Relaxed structures from a DFT study of these cases:
- the reaction Ga* + 3 F* + TMEDA(g) → Ga vacancy + GaF3(TMEDA)(g) (TMEDA = tetramethylethylenediamine) at a top Ga atom (originally bonded to 3 F and 2 O) on fluorinated β-Ga2O3(010), with 11.6 F per nm²
- the vacancy left by removing a top Ga atom (originally bonded to 3 F and 2 O) and 3 F on fluorinated β-Ga2O3(010), with 11.6 F per nm²
- a top Ga atom (originally bonded to 3 F and 2 O) carrying 1 TMEDA (TMEDA = tetramethylethylenediamine) on fluorinated β-Ga2O3(010), with 11.6 F per nm²
- the reaction Ga* + 3 F* → Ga vacancy + GaF3(g) at a top Ga atom (originally bonded to 3 F and 2 O) on fluorinated β-Ga2O3(010), with 11.6 F per nm²
- the reaction Ga(TMEDA)* + 3 F* → Ga vacancy + GaF3(TMEDA)(g) (TMEDA = tetramethylethylenediamine) at a top Ga atom (originally bonded to 3 F and 2 O) on fluorinated β-Ga2O3(010), with 11.6 F per nm²
- the reaction Ga* + TMEDA(g) → Ga(TMEDA)* (TMEDA = tetramethylethylenediamine) at a top Ga atom (originally bonded to 3 F and 2 O) on fluorinated β-Ga2O3(010), with 11.6 F per nm²

They can include metastable forms and reference structures, such as a clean host or a free molecule. Learned potentials proposed many of the starting structures, and made any amorphous part.

A slab (C6F32Ga48H16N2O56), relaxed in r2SCAN+rVV10 with the first 48 atoms held:
160
Lattice="11.595 0 0 -2.9132 11.8541 0 0 0 30" pbc="T T F"
F 0.421 1.846 6.002
F 6.207 1.847 6.006
F 2.45 10.017 6.001
F 8.243 10.016 6
F 1.438 5.93 6.186
F 7.235 5.929 6.186
F 4.337 5.929 6.371
F 10.134 5.93 6.371
Ga 0.072 5.023 7.224
Ga 5.868 5.022 7.224
Ga 2.802 6.839 7.224
Ga 8.6 6.838 7.224
F 1.545 0.019 7.572
F 7.342 0.02 7.572
Ga 1.18 1.976 7.566
Ga 6.975 1.976 7.567
O 1.456 3.825 7.609
F 4.438 3.794 7.647
O 7.253 3.825 7.608
F 10.237 3.793 7.646
O 1.418 8.035 7.608
O 7.216 8.034 7.609
F -1.565 8.067 7.646
F 4.232 8.066 7.645
Ga 1.692 9.885 7.566
Ga 7.489 9.884 7.566
F 1.327 11.842 7.574
F 7.126 11.844 7.573
O 0.003 5.939 8.832
O 2.871 5.923 8.832
O 5.801 5.938 8.832
O 8.669 5.922 8.832
O 2.711 2.022 8.922
O 8.508 2.022 8.923
Ga 2.882 4.02 8.894
Ga 8.68 4.019 8.893
Ga -0.009 7.841 8.893
Ga 5.79 7.84 8.894
O 0.161 9.838 8.921
O 5.959 9.839 8.92
Ga 4.268 1.071 9.055
Ga 10.066 1.071 9.054
O 0.104 1.823 9.086
O 5.9 1.823 9.087
O 2.77 10.037 9.085
O 8.567 10.038 9.085
Ga -1.396 10.79 9.053
Ga 4.402 10.79 9.053
Ga -0.037 4.844 10.313
Ga 5.752 4.856 10.344
Ga 2.908 7.022 10.307
Ga 8.717 7.009 10.318
O 4.148 3.971 10.378
O 9.952 3.965 10.373
O -1.281 7.902 10.376
O 4.522 7.886 10.377
O 1.538 3.848 10.474
O 7.326 3.843 10.476
O 1.339 8.03 10.472
O 7.14 8.001 10.46
O 4.268 0.087 10.624
O 10.067 0.06 10.586
Ga 1.342 1.867 10.565
Ga 7.123 1.855 10.569
Ga 1.526 10.028 10.567
Ga 7.33 10.002 10.551
O -1.387 11.814 10.571
O 4.414 11.801 10.578
O 0.047 5.881 11.844
O 2.799 6.002 11.841
Ga 2.981 4.081 11.912
Ga 8.765 4.066 11.883
O 5.855 5.833 11.914
O 8.611 5.977 11.852
Ga 5.72 7.748 11.88
Ga -0.103 7.803 11.891
O 2.788 2.072 12.016
O 8.585 2.083 11.987
O 0.089 9.803 11.992
O 5.895 9.766 11.965
Ga 10.168 1.09 12.12
O 5.971 1.933 12.107
O 0.169 1.982 12.078
O 2.685 9.949 12.093
O 8.526 9.895 12.055
Ga -1.482 10.801 12.106
Ga 4.323 10.764 12.104
Ga 4.359 1.067 12.223
Ga 0.041 4.835 13.346
Ga 2.827 7.049 13.337
O 4.468 7.776 13.339
O 4.154 4.093 13.383
O 9.992 4.11 13.373
Ga 8.623 6.98 13.383
O -1.342 7.746 13.379
O 1.597 3.923 13.533
Ga 5.787 4.808 13.482
O 1.261 7.966 13.508
O 7.089 7.962 13.472
Ga 7.245 9.931 13.512
O 1.449 0.036 13.594
Ga 1.477 1.95 13.568
Ga 7.252 1.872 13.568
O 7.383 3.897 13.571
Ga 1.44 10.008 13.601
O 4.415 11.823 13.598
O 7.234 11.828 13.594
O 4.321 0.058 13.8
F -0.128 2.141 14.785
O 8.681 2.085 14.844
F 0.093 5.916 14.835
F 2.866 5.987 14.824
F 6.058 6.045 14.833
O -0.011 9.748 14.833
F 3.013 9.652 14.75
F 8.777 9.684 14.82
F 5.78 2.024 14.854
Ga 8.888 3.944 14.87
F 8.66 5.94 14.891
Ga -0.219 7.899 14.855
Ga 5.544 7.89 14.851
O 5.884 9.71 14.868
O 2.827 2.168 14.956
Ga 3.12 4.023 15.042
Ga 10.064 0.888 15.196
Ga -1.427 10.926 15.159
Ga 4.51 10.885 15.187
Ga 4.23 1.033 15.46
F 4.743 4.2 15.86
F 11.56 0.005 16.071
F 3.19 11.68 16.138
F -0.259 11.81 16.285
F 5.897 11.822 16.278
F 4.76 7.735 16.425
F 9.481 4.087 16.521
H 0.209 4.319 16.492
F -0.605 7.686 16.555
H 1.458 6.244 16.747
H 0.876 2.708 16.788
N 2.26 4.3 16.979
C 0.894 3.745 17.107
H 5.772 3.078 17.203
H 3.174 6.204 17.229
C 2.198 5.741 17.358
N 4.455 1.443 17.516
H 6.555 1.531 17.571
H 2.374 1.673 17.689
C 5.717 2.18 17.808
H 4.12 4.162 17.935
H 2.367 11.378 17.94
C 3.149 3.683 18.013
C 3.256 2.168 18.087
H 0.559 3.826 18.147
C 4.502 0.172 18.317
H 0.629 11.524 18.262
H 1.881 5.812 18.403
H 5.737 2.432 18.872
H 2.71 3.986 18.97
H 3.291 1.94 19.156
H 4.718 0.441 19.353

A slab (C6F32Ga48H16N2O56), relaxed in r2SCAN+rVV10 with the first 48 atoms held:
160
Lattice="11.595 0 0 -2.9132 11.8541 0 0 0 30" pbc="T T F"
F 0.421 1.846 6.002
F 6.207 1.847 6.006
F 2.45 10.017 6.001
F 8.243 10.016 6
F 1.438 5.93 6.186
F 7.235 5.929 6.186
F 4.337 5.929 6.371
F 10.134 5.93 6.371
Ga 0.072 5.023 7.224
Ga 5.868 5.022 7.224
Ga 2.802 6.839 7.224
Ga 8.6 6.838 7.224
F 1.545 0.019 7.572
F 7.342 0.02 7.572
Ga 1.18 1.976 7.566
Ga 6.975 1.976 7.567
O 1.456 3.825 7.609
F 4.438 3.794 7.647
O 7.253 3.825 7.608
F 10.237 3.793 7.646
O 1.418 8.035 7.608
O 7.216 8.034 7.609
F -1.565 8.067 7.646
F 4.232 8.066 7.645
Ga 1.692 9.885 7.566
Ga 7.489 9.884 7.566
F 1.327 11.842 7.574
F 7.126 11.844 7.573
O 0.003 5.939 8.832
O 2.871 5.923 8.832
O 5.801 5.938 8.832
O 8.669 5.922 8.832
O 2.711 2.022 8.922
O 8.508 2.022 8.923
Ga 2.882 4.02 8.894
Ga 8.68 4.019 8.893
Ga -0.009 7.841 8.893
Ga 5.79 7.84 8.894
O 0.161 9.838 8.921
O 5.959 9.839 8.92
Ga 4.268 1.071 9.055
Ga 10.066 1.071 9.054
O 0.104 1.823 9.086
O 5.9 1.823 9.087
O 2.77 10.037 9.085
O 8.567 10.038 9.085
Ga -1.396 10.79 9.053
Ga 4.402 10.79 9.053
Ga 5.766 4.833 10.304
Ga -0.044 4.852 10.321
Ga 2.905 7.028 10.304
Ga 8.715 7.009 10.321
O 4.157 3.963 10.369
O 9.953 3.961 10.377
O -1.282 7.9 10.377
O 4.514 7.899 10.369
O 7.331 3.826 10.471
O 1.534 3.855 10.465
O 1.34 8.035 10.471
O 7.137 8.006 10.465
O 4.258 0.083 10.609
O 10.071 0.052 10.581
Ga 7.137 1.831 10.572
Ga 1.34 1.862 10.563
Ga 1.536 10.029 10.572
Ga 7.331 9.998 10.563
O -1.4 11.808 10.58
O 4.413 11.776 10.608
O 0.054 5.891 11.849
O 5.865 5.852 11.842
O 2.806 6.01 11.842
O 8.618 5.97 11.849
Ga 8.773 4.045 11.896
Ga 2.972 4.093 11.87
Ga -0.102 7.816 11.896
Ga 5.699 7.768 11.87
O 2.783 2.098 12
O 8.592 2.054 11.985
O 0.08 9.806 11.985
O 5.889 9.762 11.999
Ga 10.17 1.072 12.118
O 5.985 1.908 12.107
O 0.167 1.978 12.08
O 8.505 9.883 12.081
O 2.687 9.952 12.107
Ga -1.498 10.788 12.118
Ga 4.348 1.076 12.19
Ga 4.323 10.785 12.19
Ga 5.861 4.792 13.343
Ga 2.811 7.069 13.344
O 4.193 4.131 13.355
O 10.014 4.112 13.383
Ga 0.036 4.886 13.377
Ga 8.636 6.974 13.377
O -1.342 7.748 13.384
O 4.479 7.729 13.356
O 1.592 3.941 13.501
O 7.433 3.887 13.496
O 7.08 7.92 13.502
O 1.239 7.974 13.496
O 1.431 0.027 13.604
Ga 7.244 1.822 13.596
Ga 1.455 1.927 13.561
Ga 7.217 9.934 13.561
Ga 1.428 10.039 13.596
O 7.241 11.833 13.605
O 4.256 0.085 13.735
O 4.416 11.775 13.735
O 8.674 2.101 14.843
F -0.108 2.169 14.821
F 5.694 2.254 14.764
Ga 3.065 4.038 14.831
F 5.946 5.858 14.825
F 2.726 6.002 14.826
Ga 5.609 7.822 14.831
F 2.977 9.607 14.764
F 8.78 9.692 14.822
O -0.002 9.759 14.843
O 2.812 2.19 14.918
Ga 8.899 3.953 14.871
F 0.062 5.927 14.884
F 8.61 5.934 14.884
Ga -0.226 7.907 14.871
O 5.86 9.671 14.918
Ga 10.081 0.917 15.19
Ga -1.408 10.944 15.19
Ga 4.237 1.064 15.432
Ga 4.436 10.797 15.432
F 5.793 0.003 15.825
F 11.59 0.004 16.071
F 8.856 0.034 16.294
F -0.184 11.827 16.294
F 3.687 4.368 16.444
F 4.991 7.491 16.446
F 9.399 4.094 16.546
F -0.725 7.767 16.547
H 6.606 2.231 17.038
H 2.068 9.625 17.038
H 5.351 3.466 17.239
H 3.326 8.392 17.239
N 4.665 1.492 17.486
N 4.007 10.367 17.486
C 5.731 2.52 17.613
H 3.043 2.839 17.627
H 5.635 9.026 17.625
C 2.944 9.337 17.613
H 7.221 0.538 17.989
H 1.45 11.32 17.983
H 2.708 1.196 18.224
C 3.442 1.994 18.174
C 5.231 9.867 18.174
H 5.963 10.668 18.227
C 5.065 0.25 18.257
C 3.605 11.607 18.259
H 6.001 2.63 18.669
H 2.673 9.227 18.669
H 3.709 2.316 19.185
H 4.965 9.541 19.184
H 4.852 0.508 19.299
H 3.815 11.347 19.301

A slab (C6F32Ga48H16N2O56), relaxed in r2SCAN+rVV10 with the first 48 atoms held:
160
Lattice="11.595 0 0 -2.9132 11.8541 0 0 0 30" pbc="T T F"
F 0.421 1.846 6.002
F 6.207 1.847 6.006
F 2.45 10.017 6.001
F 8.243 10.016 6
F 1.438 5.93 6.186
F 7.235 5.929 6.186
F 4.337 5.929 6.371
F 10.134 5.93 6.371
Ga 0.072 5.023 7.224
Ga 5.868 5.022 7.224
Ga 2.802 6.839 7.224
Ga 8.6 6.838 7.224
F 1.545 0.019 7.572
F 7.342 0.02 7.572
Ga 1.18 1.976 7.566
Ga 6.975 1.976 7.567
O 1.456 3.825 7.609
F 4.438 3.794 7.647
O 7.253 3.825 7.608
F 10.237 3.793 7.646
O 1.418 8.035 7.608
O 7.216 8.034 7.609
F -1.565 8.067 7.646
F 4.232 8.066 7.645
Ga 1.692 9.885 7.566
Ga 7.489 9.884 7.566
F 1.327 11.842 7.574
F 7.126 11.844 7.573
O 0.003 5.939 8.832
O 2.871 5.923 8.832
O 5.801 5.938 8.832
O 8.669 5.922 8.832
O 2.711 2.022 8.922
O 8.508 2.022 8.923
Ga 2.882 4.02 8.894
Ga 8.68 4.019 8.893
Ga -0.009 7.841 8.893
Ga 5.79 7.84 8.894
O 0.161 9.838 8.921
O 5.959 9.839 8.92
Ga 4.268 1.071 9.055
Ga 10.066 1.071 9.054
O 0.104 1.823 9.086
O 5.9 1.823 9.087
O 2.77 10.037 9.085
O 8.567 10.038 9.085
Ga -1.396 10.79 9.053
Ga 4.402 10.79 9.053
Ga -0.047 4.848 10.317
Ga 5.765 4.838 10.311
Ga 2.906 7.021 10.313
Ga 8.718 7.012 10.317
O 4.151 3.974 10.385
O 9.95 3.958 10.38
O -1.279 7.903 10.378
O 4.52 7.887 10.383
O 7.332 3.832 10.466
O 1.535 3.863 10.467
O 1.34 8.028 10.465
O 7.136 7.999 10.467
O 4.256 0.079 10.599
O 10.069 0.05 10.58
Ga 7.138 1.835 10.564
Ga 1.342 1.868 10.562
Ga 1.534 10.024 10.564
Ga 7.331 9.994 10.563
O -1.399 11.81 10.581
O 4.415 11.778 10.603
O 0.048 5.888 11.844
O 8.621 5.974 11.845
Ga 2.966 4.106 11.894
Ga 8.761 4.052 11.895
O 5.858 5.835 11.865
O 2.814 6.025 11.868
Ga -0.09 7.81 11.894
Ga 5.706 7.756 11.89
O 2.777 2.112 11.991
O 8.59 2.057 11.981
O 0.081 9.801 11.98
O 5.894 9.751 11.994
Ga 10.169 1.072 12.117
O 5.979 1.926 12.087
O 0.163 1.98 12.075
O 2.694 9.931 12.088
O 8.509 9.881 12.076
Ga -1.496 10.787 12.118
Ga 4.344 1.09 12.164
Ga 4.326 10.771 12.172
O 4.135 4.148 13.433
O 9.987 4.126 13.397
Ga 5.819 4.77 13.366
Ga 0.006 4.898 13.377
Ga 8.662 6.966 13.377
Ga 2.85 7.097 13.368
O -1.319 7.74 13.393
O 4.539 7.705 13.422
O 1.555 3.946 13.504
O 7.413 3.889 13.493
O 7.114 7.918 13.508
O 1.252 7.97 13.492
O 1.423 0.026 13.604
Ga 7.257 1.813 13.566
Ga 1.448 1.92 13.553
Ga 7.224 9.939 13.557
Ga 1.423 10.046 13.572
O 7.24 11.833 13.601
O 4.231 0.085 13.684
O 4.417 11.771 13.704
F 5.713 2.24 14.716
F 2.985 9.567 14.704
O 8.673 2.091 14.832
F -0.117 2.158 14.815
F 8.793 9.705 14.818
O 0.008 9.771 14.841
O 2.827 2.182 14.882
Ga 8.858 3.951 14.876
Ga 2.928 4.056 14.881
F 5.88 5.808 14.87
F 0.086 5.926 14.887
F 8.592 5.939 14.887
F 2.809 6.057 14.872
Ga 5.728 7.808 14.879
Ga -0.196 7.913 14.875
O 5.846 9.68 14.889
Ga 10.067 0.902 15.194
Ga -1.391 10.96 15.198
Ga 4.25 1.081 15.386
Ga 4.411 10.774 15.395
F 2.815 11.794 15.689
F 11.587 0.005 16.075
F 2.774 0.006 16.288
F 8.804 0.012 16.277
F 9.235 4.089 16.581
F 2.872 4.293 16.626
F 5.698 7.559 16.623
F -0.627 7.771 16.567
H 6.411 3.051 16.786
H 2.238 8.944 16.844
H 4.787 3.765 17.032
H 3.824 8.15 17.091
H 6.91 0.992 17.423
N 4.922 1.682 17.417
C 5.515 3.05 17.4
N 3.798 10.243 17.445
C 3.136 8.906 17.454
H 1.827 10.959 17.593
H 2.992 2.354 17.92
H 5.73 9.514 17.867
C 6.005 0.811 18.001
C 2.782 11.169 18.069
C 3.759 1.707 18.34
C 4.993 10.168 18.326
H 5.787 3.333 18.421
H 3.358 0.705 18.462
H 2.856 8.656 18.482
H 5.417 11.16 18.455
H 6.186 1.204 19.008
H 2.698 10.848 19.113
H 4.075 2.102 19.311
H 4.7 9.76 19.298

A slab (C6F32Ga48H16N2O56), relaxed in r2SCAN+rVV10 with the first 48 atoms held:
160
Lattice="11.595 0 0 -2.9132 11.8541 0 0 0 30" pbc="T T F"
F 0.421 1.846 6.002
F 6.207 1.847 6.006
F 2.45 10.017 6.001
F 8.243 10.016 6
F 1.438 5.93 6.186
F 7.235 5.929 6.186
F 4.337 5.929 6.371
F 10.134 5.93 6.371
Ga 0.072 5.023 7.224
Ga 5.868 5.022 7.224
Ga 2.802 6.839 7.224
Ga 8.6 6.838 7.224
F 1.545 0.019 7.572
F 7.342 0.02 7.572
Ga 1.18 1.976 7.566
Ga 6.975 1.976 7.567
O 1.456 3.825 7.609
F 4.438 3.794 7.647
O 7.253 3.825 7.608
F 10.237 3.793 7.646
O 1.418 8.035 7.608
O 7.216 8.034 7.609
F -1.565 8.067 7.646
F 4.232 8.066 7.645
Ga 1.692 9.885 7.566
Ga 7.489 9.884 7.566
F 1.327 11.842 7.574
F 7.126 11.844 7.573
O 0.003 5.939 8.832
O 2.871 5.923 8.832
O 5.801 5.938 8.832
O 8.669 5.922 8.832
O 2.711 2.022 8.922
O 8.508 2.022 8.923
Ga 2.882 4.02 8.894
Ga 8.68 4.019 8.893
Ga -0.009 7.841 8.893
Ga 5.79 7.84 8.894
O 0.161 9.838 8.921
O 5.959 9.839 8.92
Ga 4.268 1.071 9.055
Ga 10.066 1.071 9.054
O 0.104 1.823 9.086
O 5.9 1.823 9.087
O 2.77 10.037 9.085
O 8.567 10.038 9.085
Ga -1.396 10.79 9.053
Ga 4.402 10.79 9.053
Ga 5.763 4.839 10.312
Ga -0.035 4.851 10.321
Ga 2.905 7.02 10.312
Ga 8.714 7.008 10.322
O 4.156 3.966 10.371
O 9.958 3.966 10.373
O -1.28 7.898 10.377
O 4.514 7.895 10.373
O 1.54 3.849 10.472
O 7.332 3.837 10.472
O 1.34 8.03 10.472
O 7.136 8.002 10.462
O 4.267 0.089 10.628
O 10.068 0.056 10.585
Ga 1.341 1.861 10.568
Ga 7.126 1.852 10.573
Ga 1.526 10.03 10.571
Ga 7.327 9.998 10.55
O -1.393 11.808 10.576
O 4.414 11.799 10.579
Ga 2.984 4.08 11.882
Ga 8.785 4.057 11.89
O 0.06 5.885 11.854
O 5.867 5.855 11.854
O 2.811 6 11.851
O 8.615 5.971 11.854
Ga -0.101 7.808 11.895
Ga 5.699 7.766 11.88
O 2.791 2.083 12.014
O 8.589 2.079 11.982
O 0.085 9.803 11.991
O 5.886 9.76 11.971
Ga 10.163 1.081 12.124
O 5.966 1.941 12.107
O 0.17 1.971 12.085
O 2.683 9.945 12.1
O 8.509 9.877 12.061
Ga -1.495 10.784 12.106
Ga 4.317 10.771 12.11
Ga 4.355 1.063 12.235
O 4.213 4.121 13.367
O 10.018 4.11 13.379
Ga 5.859 4.834 13.378
Ga 0.046 4.878 13.383
Ga 8.63 6.974 13.388
Ga 2.813 7.052 13.358
O -1.344 7.743 13.373
O 4.474 7.73 13.366
O 1.6 3.93 13.511
O 7.417 3.896 13.533
O 7.068 7.915 13.503
O 1.246 7.972 13.508
Ga 7.232 9.928 13.525
O 1.437 0.01 13.595
Ga 1.457 1.914 13.576
Ga 7.234 1.881 13.582
Ga 1.433 10.01 13.613
O 4.405 11.836 13.597
O 7.226 11.83 13.601
O 4.323 0.06 13.809
F -0.106 2.138 14.82
F 5.712 2.142 14.838
O 8.672 2.089 14.848
Ga 3.083 4.018 14.842
F 2.737 5.982 14.836
F 3.009 9.644 14.761
O 5.859 9.697 14.841
F 8.764 9.659 14.796
O 2.842 2.172 14.903
Ga 8.925 3.941 14.882
F 0.075 5.933 14.883
F 5.901 5.895 14.876
F 8.594 5.916 14.883
Ga 5.576 7.85 14.869
Ga -0.248 7.901 14.876
O -0.008 9.749 14.855
Ga 10.062 0.892 15.211
Ga -1.451 10.908 15.173
Ga 4.503 10.883 15.184
Ga 4.221 1.01 15.502
F 3.171 11.745 16.062
F 8.605 11.811 16.062
F 2.59 0.017 16.256
F 5.873 11.815 16.268
F 3.732 4.336 16.444
F 9.542 4.082 16.512
F 4.96 7.711 16.498
F -0.91 7.756 16.492
H 1.283 10.426 17.145
H 5.328 3.302 17.221
H 6.528 1.976 17.252
H 2.791 8.627 17.423
N 4.523 1.365 17.545
H 2.907 2.744 17.534
C 5.619 2.372 17.697
C 3.276 1.93 18.145
H 3.805 9.902 18.14
H 5.995 0.035 18.245
H 2.526 1.151 18.224
C 1.28 10.728 18.205
C 4.933 0.188 18.403
C 3.063 9.133 18.366
H 0.559 8.14 18.48
H 0.236 10.829 18.507
H 5.778 2.545 18.764
H 3.544 8.399 19.012
N 1.905 9.708 19.034
H 3.521 2.313 19.138
H 4.796 0.514 19.438
C 0.956 8.654 19.37
H 0.117 9.077 19.924
H 1.449 7.917 20.004

A molecule (C6F3GaH16N2), relaxed in r2SCAN+rVV10:
28
C6F3GaH16N2
Ga -1.113 0.934 -0.761
F 0.093 2.043 -1.47
F -2.12 0.422 -2.155
F -2.392 1.498 0.341
N 0.141 0.923 1.075
C -0.575 0.346 2.223
C 0.519 2.309 1.391
C 1.315 0.13 0.7
C 0.865 -1.192 0.105
N -0.101 -0.953 -0.989
C 0.607 -0.804 -2.281
C -1.07 -2.061 -1.092
H -1.414 0.992 2.462
H -0.976 -0.636 1.977
H 0.094 0.255 3.088
H 1.043 2.737 0.54
H 1.154 2.341 2.285
H -0.389 2.881 1.57
H 1.972 -0.049 1.562
H 1.871 0.71 -0.039
H 1.724 -1.761 -0.262
H 0.375 -1.8 0.865
H -0.121 -0.535 -3.042
H 1.338 -0.002 -2.206
H 1.103 -1.746 -2.54
H -1.759 -1.837 -1.901
H -0.55 -3.006 -1.283
H -1.633 -2.141 -0.163
